Relaxed structures: amorphous SiO2/HfO2 with an oxide layer of 75% Ga and 25% Po

Each slab has the added oxide between SiO2 below and HfO2 above. Learned potentials melted, quenched and relaxed it. DFT then relaxed only its middle, for up to 12 steps.

A slab (Ga6Hf24O109Po2Si24), relaxed in r2SCAN:
165
Lattice="10.5 0 0 0 10.5 0 0 0 29" pbc="T T F"
O 9.397 2.346 5.292
O 0.727 4.237 5.325
O 8.346 4.826 5.299
Si 9.644 3.925 5.693
O 1.41 1.772 5.761
O 10.32 10.194 5.782
O 6.551 6.678 5.905
O 3.377 3.662 5.969
Si 10.37 1.303 6.078
Si 1.814 3.294 6.172
O 2.364 9.515 6.286
Si 7.235 5.285 6.415
O 4.699 8.564 6.511
O 6.019 4.172 6.56
Si 0.819 9.331 6.737
O 4.219 6.012 6.83
Si 5.361 7.169 6.897
Si 4.443 4.417 6.953
O 0.429 7.787 7.066
O 9.6 4.135 7.28
Si 3.451 9.07 7.415
O 9.992 1.498 7.659
O 1.483 3.366 7.77
O 7.773 5.666 7.925
O 0.869 9.965 8.237
O 2.749 7.837 8.252
Si 0.24 4.218 8.399
Si 1.226 7.245 8.414
O 5.928 7.349 8.425
O 4.053 10.207 8.418
O 4.112 3.984 8.477
O 0.948 5.666 8.51
Si 10.428 0.563 8.912
Si 7.212 6.689 9.12
O 9.033 10.386 9.319
O 8.219 7.927 9.384
Si 4.951 0.059 9.703
O 4.747 1.642 9.665
O 6.489 10.01 9.725
Si 4.617 3.221 9.846
O 10.143 3.873 9.814
O 0.817 7.72 9.929
Si 7.988 9.416 10.017
O 0.468 1.406 10.157
O 6.16 3.544 10.357
O 6.722 6.206 10.624
Si 10.255 2.677 10.886
O 3.413 3.559 10.903
O 4.193 9.961 10.986
O 8.695 2.413 11.245
O 1.675 5.569 11.282
Si 1.354 7.154 11.351
Si 7.146 2.925 11.537
O 8.36 9.346 11.597
Si 2.188 4.135 11.815
O 2.762 7.85 11.756
O 0.878 3.163 11.958
O 6.372 1.575 12.07
Si 6.218 6.57 12.14
Si 4.012 8.806 12.087
O 5.436 8.011 12.152
O 0.19 7.432 12.457
O 7.277 4.05 12.659
O 0.561 10.347 12.689
O 5.046 5.623 12.807
O 7.591 6.729 13.076
Po 9.623 9.034 13.153
O 2.791 4.299 13.307
O 3.679 9.631 13.452
Po 5.795 0.899 13.893
Si 4.212 4.736 13.906
Ga 1.988 10.298 13.894
O 7.39 10.152 14.159
O 5.099 3.459 14.368
Ga 6.959 3.82 14.431
Si 7.998 6.181 14.567
O 2.348 1.341 14.784
O 7.287 2.068 14.861
O 8.726 4.711 14.863
O 6.52 5.724 15.124
O 1.202 9.11 15.094
O 3.807 5.613 15.286
O 8.831 7.329 15.332
Ga 7.785 0.491 15.835
O 5.397 8.413 15.932
Ga 5.194 6.641 16.032
O 10.271 2.102 16.238
O 1.422 4.134 16.196
O 5.964 0.414 16.308
Hf 1.781 2.115 16.43
Hf 9.629 3.953 16.757
Ga 2.503 5.426 16.827
O 9.039 10.229 16.804
Hf 1.746 9.101 16.946
Si 5.135 9.658 16.9
O 3.566 10.156 16.876
O 2.705 7.247 17.17
O 7.918 5.558 17.341
Hf 9.042 7.244 17.326
O 8.212 2.684 17.571
O 1.234 0.51 17.738
O 3.45 2.255 17.771
O 10.359 5.65 17.773
O 5.112 6.278 17.782
O 0.207 8.256 17.873
Hf 9.641 1.078 18.221
O 7.446 7.907 18.337
O 0.113 3.234 18.525
O 5.272 9.518 18.555
O 7.367 0.631 18.699
O 2.968 5.021 18.658
Hf 3.476 0.429 18.953
Hf 6.743 5.84 18.958
Hf 3.528 7.21 19.117
O 2.635 9.103 19.092
O 5.71 4.088 19.224
Hf 7.204 2.577 19.366
Hf 3.785 3.343 19.434
Hf 7.345 9.43 19.593
O 9.339 9.682 19.577
O 8.334 4.451 19.652
Hf 10.243 4.822 19.686
Ga 0.124 8.22 19.731
O 5.176 1.656 19.886
O 9.274 6.835 19.923
O 2.365 1.76 19.988
O 1.664 6.884 19.996
O 8.972 1.844 20.055
O 5.384 6.993 20.054
O 0.172 3.088 21.589
O 3.678 3.084 21.587
O 7.178 3.086 21.588
O 0.171 8.34 21.601
O 3.677 8.336 21.599
O 7.179 8.338 21.6
O 0.179 0.56 21.788
O 3.679 0.558 21.785
O 7.181 0.558 21.788
O 0.18 5.813 21.795
O 3.68 5.811 21.791
O 7.182 5.811 21.792
Hf 1.929 1.674 22.07
Hf 5.431 1.673 22.07
Hf 8.929 1.676 22.073
Hf 1.93 6.926 22.084
Hf 5.432 6.925 22.084
Hf 8.93 6.929 22.087
Hf 0.18 4.337 23.176
Hf 3.68 4.336 23.173
Hf 7.181 4.335 23.175
Hf 0.179 9.593 23.183
Hf 3.68 9.591 23.179
Hf 7.18 9.591 23.182
O 1.929 3.043 23.541
O 5.43 3.042 23.542
O 8.928 3.043 23.548
O 1.931 0.238 23.601
O 5.429 0.238 23.602
O 8.93 0.24 23.604
O 1.933 5.483 23.607
O 5.43 5.482 23.606
O 8.931 5.484 23.608
O 1.927 8.297 23.554
O 5.429 8.296 23.556
O 8.927 8.297 23.562

A slab (Ga6Hf24O109Po2Si24), relaxed in r2SCAN:
165
Lattice="10.5 0 0 0 10.5 0 0 0 29" pbc="T T F"
O 6.332 1.3 5.342
O 9.19 0.723 5.363
O 3.861 0.31 5.506
O 1.359 10.039 5.589
O 3.289 8.157 5.769
O 3.444 5.372 5.922
Si 7.74 1.018 6.117
Si 10.483 0.13 6.234
Si 4.929 1.329 6.196
Si 2.856 9.693 6.152
O 4.402 2.863 6.276
Si 3.821 6.833 6.548
O 5.456 6.79 6.565
O 7.414 4.981 6.835
O 1.947 3.514 6.921
Si 3.469 4.04 6.871
O 8.003 7.577 6.931
O 7.447 10.14 6.898
O 0.426 1.409 7.104
O 7.867 2.301 7.103
O 9.841 3.925 7.069
O 9.927 9.384 7.107
Si 6.879 6.454 7.26
Si 0.567 2.962 7.495
Si 8.284 3.799 7.531
Si 8.409 9.022 7.536
O 5.157 0.792 7.73
O 3.045 9.826 7.782
O 3.082 6.84 8.027
O 3.98 4.497 8.376
O 5.314 8.679 8.55
Si 4.472 10.071 8.555
O 6.716 6.516 8.879
O 0.556 2.949 9.114
O 8.104 3.951 9.123
O 8.279 9.181 9.128
Si 3.36 5.774 9.215
Si 5.633 7.504 9.656
O 0.532 9.306 9.999
O 4.482 0.052 10.111
O 4.501 6.45 10.107
O 2.099 5.593 10.199
Si 9.402 9.413 10.252
O 3.063 2.914 10.398
Si 7.251 3.533 10.446
O 5.638 3.627 10.364
Si 1.454 2.621 10.488
O 9.304 0.393 10.856
O 7.367 1.975 10.926
O 5.639 8.402 11.034
O 1.405 1.06 11.113
Si 4.397 3.184 11.334
O 8.928 8.309 11.307
Si 1.403 9.911 11.267
Si 4.527 9.562 11.421
O 0.866 3.776 11.493
O 2.894 9.266 11.512
O 8.007 4.447 11.558
Si 1.288 5.358 11.609
O 0.243 6.592 11.71
Si 8.406 1.219 11.889
O 4.581 1.931 12.332
O 4.24 4.501 12.289
Si 10.025 7.868 12.394
O 9.283 2.358 12.643
O 0.564 9.209 12.561
Si 8.652 3.865 12.928
O 7.878 0.199 13.033
O 2.056 5.531 13.029
O 4.982 9.873 12.963
O 9.84 4.775 13.505
Si 3.381 4.816 13.628
O 9.191 7.674 13.74
O 7.42 3.712 13.94
Ga 6.384 0.063 14.001
Ga 4.082 1.908 14.107
O 3.154 3.428 14.441
O 2.993 0.414 14.604
O 4.025 5.94 14.62
O 5.782 1.556 14.907
Po 10.3 0.434 15.112
Po 3.797 9.124 15.068
Ga 10.191 5.076 15.209
O 6.134 9.346 15.44
O 8.903 1.67 15.541
O 6.777 6.437 15.518
Hf 8.204 7.703 15.451
Hf 7.208 2.967 15.72
O 9.094 9.524 15.866
O 1.353 5.078 16.039
O 9.84 6.737 16.102
O 8.893 4.266 16.2
O 2.111 8.285 16.207
O 5.681 3.996 16.348
Hf 5.081 5.797 16.26
Ga 1.067 6.844 16.825
O 0.512 0.178 17.039
O 3.913 10.002 16.984
O 4.916 7.658 17.358
O 3.476 2.653 17.464
O 7.693 8.168 17.585
Hf 5.869 9.521 17.716
O 7.688 2.921 17.794
Hf 2.197 4.081 17.765
O 3.571 5.591 17.845
O 7.523 0.197 17.861
O 0.45 2.95 18.002
Hf 2.128 9.599 17.982
Hf 9.27 9.678 18.046
O 0.442 8.312 18.132
Hf 9.313 4.114 18.159
O 0.964 5.783 18.477
O 5.389 0.562 18.968
O 2.137 0.71 19.216
Hf 3.994 1.996 19.233
O 9 5.857 19.171
Hf 4.248 6.953 19.178
O 9.519 0.646 19.343
Hf 7.345 1.729 19.289
O 5.915 5.844 19.254
Hf 7.407 7.063 19.319
Ga 0.532 1.717 19.447
Ga 0.031 7.01 19.495
O 2.69 8.368 19.47
O 5.8 8.476 19.633
O 2.404 3.397 19.745
O 5.728 2.973 19.766
O 9.065 3.101 19.848
O 9.122 8.423 19.784
O 0.495 1.994 21.372
O 3.991 1.995 21.374
O 7.494 1.995 21.374
O 0.495 7.245 21.377
O 3.992 7.244 21.378
O 7.491 7.246 21.378
O 0.492 4.516 21.565
O 3.993 4.517 21.57
O 7.494 4.517 21.568
O 0.493 9.766 21.568
O 3.996 9.769 21.567
O 7.492 9.766 21.571
Hf 2.242 3.399 21.858
Hf 5.743 3.4 21.858
Hf 9.243 3.399 21.858
Hf 2.244 8.649 21.861
Hf 5.742 8.648 21.864
Hf 9.243 8.649 21.862
Hf 0.494 0.733 22.954
Hf 3.994 0.733 22.956
Hf 7.494 0.732 22.957
Hf 0.493 5.982 22.956
Hf 3.992 5.983 22.959
Hf 7.493 5.983 22.957
O 2.242 2.023 23.331
O 5.744 2.017 23.325
O 9.243 2.019 23.327
O 2.243 7.273 23.333
O 5.74 7.268 23.333
O 9.243 7.27 23.331
O 2.24 4.831 23.385
O 5.744 4.827 23.387
O 9.243 4.829 23.385
O 2.244 10.083 23.384
O 5.742 10.077 23.392
O 9.244 10.079 23.389

A slab (Ga6Hf24O109Po2Si24), relaxed in r2SCAN:
165
Lattice="10.5 0 0 0 10.5 0 0 0 29" pbc="T T F"
O 3.067 4.83 5.303
O 5.625 4.54 5.422
O 4.667 7.1 5.371
O 2.52 8.545 5.498
O 5.421 1.825 5.683
O 1.335 2.779 5.712
Si 4.436 5.567 5.816
O 0.04 7.7 5.832
O 4.965 9.688 5.815
O 0.708 10.421 5.755
O 9.241 5.176 5.943
Si 4.02 8.399 6.107
O 3.071 0.876 6.204
O 7.597 3.036 6.181
Si 1.106 8.886 6.215
Si 1.522 1.25 6.318
Si 5.995 3.208 6.287
Si 2.011 4.146 6.345
Si 4.64 0.647 6.449
Si 10.241 6.297 6.61
O 1.077 5.396 6.798
Si 8.636 4.002 6.912
O 4.352 5.691 7.437
O 9.753 3.099 7.653
O 2.792 3.655 7.698
O 3.855 8.33 7.737
O 5.402 3.393 7.812
O 1.316 8.785 7.842
O 1.115 1.322 7.863
O 5.012 0.699 8.033
O 9.558 6.74 8.03
O 7.817 4.798 8.069
Si 4.153 4.334 8.296
Si 10.461 2.067 8.671
Si 2.661 8.774 8.759
Si 8.626 5.834 8.998
O 2.514 10.172 9.541
Si 5.362 0.61 9.594
O 9.346 1.324 9.565
O 0.867 3.02 9.62
O 6.914 0.836 9.749
O 4.068 4.768 9.863
O 9.566 4.894 9.935
O 2.641 7.575 9.888
O 7.868 6.739 10.093
O 4.248 1.529 10.406
O 4.822 9.735 10.406
Si 8.124 1.323 10.699
Si 0.226 4.048 10.7
Si 3.449 0.141 10.814
Po 4.106 6.582 10.852
O 9.856 8.216 11.197
O 1.285 5.096 11.303
O 7.544 2.564 11.544
Si 8.525 7.328 11.489
Po 0.062 10.126 11.552
O 8.627 0.208 11.746
O 10.15 2.989 11.771
O 7.237 8.117 12.053
O 2.539 10.487 12.087
O 3.128 6.514 12.554
O 9.048 6.265 12.667
Ga 1.522 5.686 12.991
Si 7.221 2.855 13.129
O 6.255 4.171 13.053
Ga 10.361 3.119 13.549
O 0.283 10.364 13.451
Si 7.018 8.148 13.68
O 6.589 1.552 13.825
O 1.502 2.359 13.938
O 4.184 0.64 14.018
O 8.555 3.23 14.029
O 6.359 6.7 13.994
O 6.14 9.419 14.003
O 0.575 7.286 14.097
Hf 2.253 0.473 14.215
O 0.542 4.742 14.153
Si 9.445 6.841 14.176
Si 5.974 5.139 14.346
O 8.542 8.205 14.29
Si 5.676 0.4 14.543
O 4.411 5.159 14.718
O 2.007 9.26 15.172
O 9.038 6.041 15.518
Si 1.339 7.883 15.523
O 6.805 4.529 15.565
Ga 1.566 3.088 15.718
O 10.195 2.657 15.931
O 2.473 6.852 16.031
O 5.761 0.338 16.134
O 2.295 1.39 16.124
Hf 8.658 4.097 16.136
Ga 4.168 6.188 16.163
O 2.209 4.379 16.715
O 0.292 7.631 16.714
O 5.241 7.547 16.761
Ga 10.021 1.323 17.289
O 7.646 8.651 17.267
O 8.312 0.851 17.433
Hf 8.876 7.23 17.531
Hf 5.877 9.504 17.609
O 0.539 10.312 17.736
O 8.005 3.405 17.799
O 10.287 5.106 17.812
Hf 1.626 5.922 17.831
O 4.146 5.454 17.949
O 3.718 9.882 17.972
Hf 2.371 0.914 18.083
O 7.366 5.974 18.091
Ga 5.639 6.598 18.412
O 0.664 2.278 18.458
O 3.387 2.322 18.91
Hf 7.603 1.437 19.136
O 2.047 7.627 19.079
O 9.642 7.831 19.186
O 6.113 0.135 19.269
O 5.288 8.137 19.308
O 5.976 2.964 19.446
Hf 4.136 3.971 19.477
Hf 7.45 4.428 19.516
Hf 0.101 9.447 19.522
Hf 0.03 3.861 19.577
Hf 3.467 8.809 19.627
O 1.996 4.863 19.654
O 9.134 0.172 19.994
O 8.864 2.817 20.026
O 5.646 5.451 20.029
O 2.054 10.387 19.976
O 9.168 5.339 20.09
O 0.355 4.146 21.643
O 3.852 4.144 21.644
O 7.352 4.145 21.642
O 0.354 9.396 21.641
O 3.852 9.394 21.642
O 7.354 9.395 21.64
O 0.355 1.423 21.836
O 3.854 1.422 21.837
O 7.353 1.422 21.835
O 0.354 6.673 21.837
O 3.854 6.671 21.839
O 7.355 6.672 21.835
Hf 2.103 0.309 22.126
Hf 5.603 0.309 22.125
Hf 9.104 0.31 22.124
Hf 2.103 5.558 22.128
Hf 5.603 5.558 22.128
Hf 9.104 5.559 22.127
Hf 0.355 2.894 23.226
Hf 3.854 2.894 23.227
Hf 7.354 2.894 23.226
Hf 0.354 8.146 23.226
Hf 3.855 8.145 23.227
Hf 7.354 8.145 23.223
O 9.103 1.747 23.649
O 2.101 4.189 23.603
O 5.603 4.19 23.602
O 9.104 4.188 23.599
O 5.605 7 23.649
O 2.102 9.44 23.6
O 5.604 9.44 23.599
O 9.102 9.439 23.597
O 2.105 1.747 23.65
O 5.604 1.749 23.65
O 2.104 6.998 23.652
O 9.104 6.998 23.651

A slab (Ga6Hf24O109Po2Si24), relaxed in r2SCAN:
165
Lattice="10.5 0 0 0 10.5 0 0 0 29" pbc="T T F"
O 4.816 9.271 5.429
O 5.303 1.534 5.556
O 7.318 10.379 5.641
O 2.946 6.941 5.653
O 1.127 8.597 5.744
O 5.71 4.229 5.857
Si 5.718 0.02 6.003
O 1.994 0.681 6.073
O 5.503 6.865 6.138
Si 4.252 7.87 6.145
O 0.053 6.23 6.22
Si 1.434 7.113 6.338
O 9.991 10.393 6.347
Si 5.011 2.874 6.438
O 3.381 3.003 6.404
O 7.854 5.862 6.355
O 0.699 2.908 6.513
O 8.59 2.023 6.63
Si 6.28 5.552 6.644
Si 1.025 9.971 6.572
Si 8.499 0.38 6.653
Si 2.096 2.129 6.829
Si 9.253 5.872 7.188
Si 9.8 2.844 7.36
O 5.594 0.103 7.626
O 3.852 8.416 7.612
O 9.397 4.352 7.726
O 5.571 2.79 7.982
O 1.685 7.072 7.958
O 1.512 9.627 8.102
O 8.112 10.235 8.096
O 6.005 5.307 8.245
O 2.183 1.842 8.434
O 9.069 6.907 8.451
Si 2.499 8.381 8.494
O 10.091 1.973 8.697
Si 6.66 10.375 8.808
Si 5.738 3.947 9.121
O 7.057 1.327 9.424
Si 0.974 2.027 9.549
O 4.381 4.446 9.915
Si 9.317 6.607 10.041
O 2.764 8.532 10.046
O 6.436 9.436 10.093
O 0.748 3.441 10.309
O 6.572 3.487 10.439
O 9.064 5.043 10.377
O 1.078 0.921 10.712
Si 7.385 2.105 10.757
O 0.239 6.972 10.799
O 8.505 7.707 10.954
O 4.506 6.961 11.105
O 8.833 2.626 11.189
Si 9.914 3.892 11.168
Si 3.989 5.404 11.175
O 2.423 5.326 11.367
Si 3.629 8.311 11.376
O 4.497 9.743 11.625
Si 6.129 9.917 11.632
O 6.604 1.03 11.824
O 0.087 9.349 11.835
Si 9.89 7.909 11.881
Si 0.578 0.331 12.137
O 4.678 4.733 12.543
O 10.464 4.309 12.62
Po 4.579 2.516 12.733
O 2.806 8.322 12.744
O 9.85 1.056 12.879
Ga 1.679 4.801 12.929
O 6.618 9.076 12.895
O 1.84 0.483 13.184
O 9.631 7.381 13.354
O 2.642 3.145 13.451
Ga 3.32 9.694 13.805
O 5.752 6.801 14.049
O 4.125 0.953 14.054
O 5.809 3.028 14.134
O 2.606 5.944 14.091
Ga 4.493 5.553 14.296
Si 6.186 8.31 14.32
Si 9.554 0.939 14.48
O 8.034 1.205 14.803
Ga 9.301 8.184 14.948
O 4.818 9.043 14.943
Po 2.201 1.69 14.992
O 9.986 9.955 14.999
O 0.181 1.918 15.178
O 7.495 8.487 15.259
O 2.387 9.944 15.432
Ga 6.851 2.345 15.538
Ga 1.718 6.461 15.62
O 0.481 7.805 15.728
O 4.313 4.66 15.845
O 0.875 4.876 15.955
O 7.463 3.915 16.097
O 2.883 7.479 16.782
Hf 3.892 9.194 16.942
Hf 0.543 9.523 16.907
O 6.381 1.257 17.05
O 9.157 8.634 17.244
O 9.592 0.537 17.45
O 9.357 6.04 17.486
O 5.972 6.216 17.521
O 5.854 9.088 17.503
Hf 7.683 9.968 17.64
O 2.392 0.017 17.674
Hf 7.645 4.93 17.707
Hf 0.435 4.647 17.828
Hf 4.395 4.723 17.776
O 2.43 5.249 18.059
O 3.908 2.758 18.156
O 0.996 2.751 18.297
O 9.111 3.631 18.444
O 6.157 3.811 18.643
O 0.818 8.341 18.576
Hf 5.792 1.907 18.905
O 3.949 8.432 18.888
Hf 2.481 1.509 19.005
Hf 9.665 1.802 18.978
Hf 2.431 7.063 18.992
Hf 9.387 7.408 18.969
Hf 5.892 7.532 19.034
O 7.677 8.672 19.222
O 7.681 0.899 19.321
O 4.301 0.684 19.546
O 0.547 5.979 19.509
O 4.308 6.009 19.519
O 7.702 6.131 19.524
O 0.703 0.639 19.615
O 2.458 1.938 21.142
O 5.954 1.934 21.143
O 9.459 1.933 21.148
O 2.461 7.188 21.15
O 5.956 7.184 21.152
O 9.456 7.184 21.152
O 2.453 4.661 21.344
O 5.955 4.66 21.344
O 9.459 4.657 21.343
O 2.454 9.912 21.347
O 5.957 9.907 21.342
O 9.456 9.908 21.339
Hf 0.705 0.524 21.629
Hf 4.207 0.522 21.63
Hf 7.705 0.523 21.629
Hf 0.706 5.772 21.637
Hf 4.205 5.774 21.637
Hf 7.708 5.774 21.635
Hf 2.455 3.185 22.729
Hf 5.954 3.186 22.727
Hf 9.456 3.187 22.73
Hf 2.455 8.438 22.734
Hf 5.957 8.436 22.734
Hf 9.456 8.44 22.731
O 0.713 1.892 23.102
O 4.207 1.892 23.102
O 7.699 1.895 23.099
O 0.712 7.144 23.106
O 4.206 7.141 23.112
O 7.708 7.144 23.108
O 0.704 4.332 23.162
O 4.202 4.332 23.158
O 7.707 4.334 23.155
O 0.702 9.585 23.156
O 4.207 9.581 23.155
O 7.707 9.585 23.155

A slab (Ga6Hf24O109Po2Si24), relaxed in r2SCAN:
165
Lattice="10.5 0 0 0 10.5 0 0 0 29" pbc="T T F"
O 3.835 1.949 5.316
O 5.42 7.312 5.314
O 4.566 9.791 5.398
O 7.179 9.641 5.476
O 4.214 4.76 5.563
O 2.009 0.063 5.749
O 0.617 8.298 5.806
O 9.753 10.49 5.808
O 0.619 5.64 5.942
O 2.869 7.014 5.853
Si 5.799 8.831 5.881
Si 3.579 0.453 5.959
Si 4.319 6.324 6.058
O 7.817 1.751 6.165
Si 3.627 3.347 6.162
Si 8.202 0.136 6.288
O 2.006 3.444 6.339
Si 0.658 9.84 6.304
O 9.778 3.491 6.45
Si 1.352 7.005 6.402
Si 0.667 4.243 6.772
Si 8.435 2.931 7.15
O 3.978 0.544 7.537
O 5.976 8.555 7.474
O 4.425 3.103 7.557
O 7.401 4.099 7.673
O 4.625 6.351 7.661
O 0.725 9.852 7.913
O 8.092 10.269 7.882
O 1.272 7.04 8.035
Si 4.677 1.736 8.396
O 0.771 4.534 8.37
O 8.822 2.155 8.517
Si 5.634 7.336 8.487
O 6.238 1.427 8.72
Si 7.788 0.97 8.931
O 6.863 6.361 8.936
Si 7.117 4.771 9.127
Si 1.305 5.851 9.142
Si 0.926 9.835 9.54
O 3.823 1.798 9.735
O 4.939 8.083 9.739
O 2.412 9.19 9.841
O 5.856 4.078 9.9
O 2.768 5.726 9.876
O 0.876 0.859 10.113
O 8.353 4.719 10.16
O 7.993 0.438 10.429
O 0.334 5.943 10.437
O 10.309 8.972 10.362
Si 3.77 8.794 10.625
O 0.924 3.339 11.014
Si 4.082 1.294 11.235
Po 8.424 9.027 11.317
O 4.413 10.174 11.257
Si 1.125 1.766 11.433
Si 3.177 5.96 11.44
Si 5.591 3.914 11.51
Si 0.471 4.776 11.568
Si 8.207 5.282 11.713
O 3.401 7.558 11.666
O 5.172 2.362 11.832
O 8.07 6.865 11.828
O 4.367 4.96 11.877
O 2.665 1.516 11.951
O 6.914 4.434 12.29
O 9.61 4.762 12.409
O 1.877 5.334 12.374
O 0.27 1.47 12.743
O 8.508 9.731 13.159
Ga 1.151 1.59 14.34
O 3.183 6.688 14.257
O 4.574 9.794 14.41
O 2.821 2.471 14.549
Po 2.482 4.845 14.612
O 5.712 2.295 14.685
O 0.484 4.902 14.769
Ga 4.262 1.241 14.906
O 1.726 10.463 14.906
Ga 3.489 8.373 14.961
Ga 8.444 9.699 15.024
O 0.05 2.441 15.478
O 10.036 9.101 15.613
O 8.325 3.828 15.707
Ga 7.123 2.379 15.763
Si 9.989 3.904 15.769
O 7.245 8.565 15.867
O 7.912 0.701 16.046
Si 0.993 9.561 16.034
O 2.001 8.273 16.168
Ga 5.593 9.521 16.207
O 4.542 8.003 16.473
O 4.333 0.483 16.592
O 10.094 4.728 17.151
O 1.096 10.319 17.493
O 6.853 2.637 17.684
O 4.284 5.747 17.788
O 7.011 5.962 17.789
O 4.189 2.718 17.864
O 1.815 5.917 17.872
Hf 3.136 7.515 17.924
Hf 7.781 7.89 17.887
O 9.282 2.414 17.99
O 1.695 2.628 17.963
O 6.396 9.689 17.964
Hf 3.013 0.972 18.114
Hf 8.279 4.285 18.086
Hf 8.175 0.761 18.282
O 9.098 9.425 18.294
Hf 3.017 4.25 18.429
O 3.386 9.471 18.506
O 9.351 6.885 18.551
Hf 0.365 5.97 19.308
Hf 0.246 2.562 19.402
Hf 5.584 2.583 19.376
Hf 5.632 5.941 19.355
Hf 0.368 9.723 19.37
Hf 5.156 9.477 19.545
O 4.396 0.912 19.637
O 9.627 4.321 19.642
O 4.348 7.55 19.598
O 6.856 7.822 19.745
O 1.365 7.859 19.666
O 1.675 0.791 19.84
O 9.658 0.81 19.768
O 6.963 4.26 19.797
O 6.94 0.952 19.854
O 1.654 4.285 19.923
O 4.42 4.284 19.868
O 0.514 2.557 21.515
O 5.76 2.573 21.514
O 0.518 6.06 21.517
O 5.763 6.062 21.514
O 0.511 9.566 21.51
O 5.762 9.56 21.507
O 3.039 2.567 21.714
O 8.288 2.566 21.709
O 3.042 6.064 21.71
O 8.293 6.06 21.703
O 3.039 9.565 21.702
O 8.285 9.562 21.713
Hf 1.923 0.814 21.996
Hf 7.176 0.815 21.996
Hf 1.926 4.315 22.001
Hf 7.172 4.315 21.999
Hf 1.926 7.815 21.994
Hf 7.175 7.809 21.995
Hf 4.51 2.566 23.1
Hf 9.76 2.562 23.098
Hf 4.511 6.065 23.099
Hf 9.759 6.06 23.097
Hf 4.509 9.564 23.09
Hf 9.762 9.561 23.095
O 0.553 0.809 23.469
O 3.362 0.813 23.521
O 5.802 0.816 23.462
O 8.613 0.815 23.523
O 0.552 4.31 23.471
O 3.362 4.318 23.531
O 5.803 4.317 23.474
O 8.611 4.315 23.525
O 0.553 7.817 23.463
O 3.362 7.818 23.521
O 5.803 7.815 23.466
O 8.613 7.807 23.523
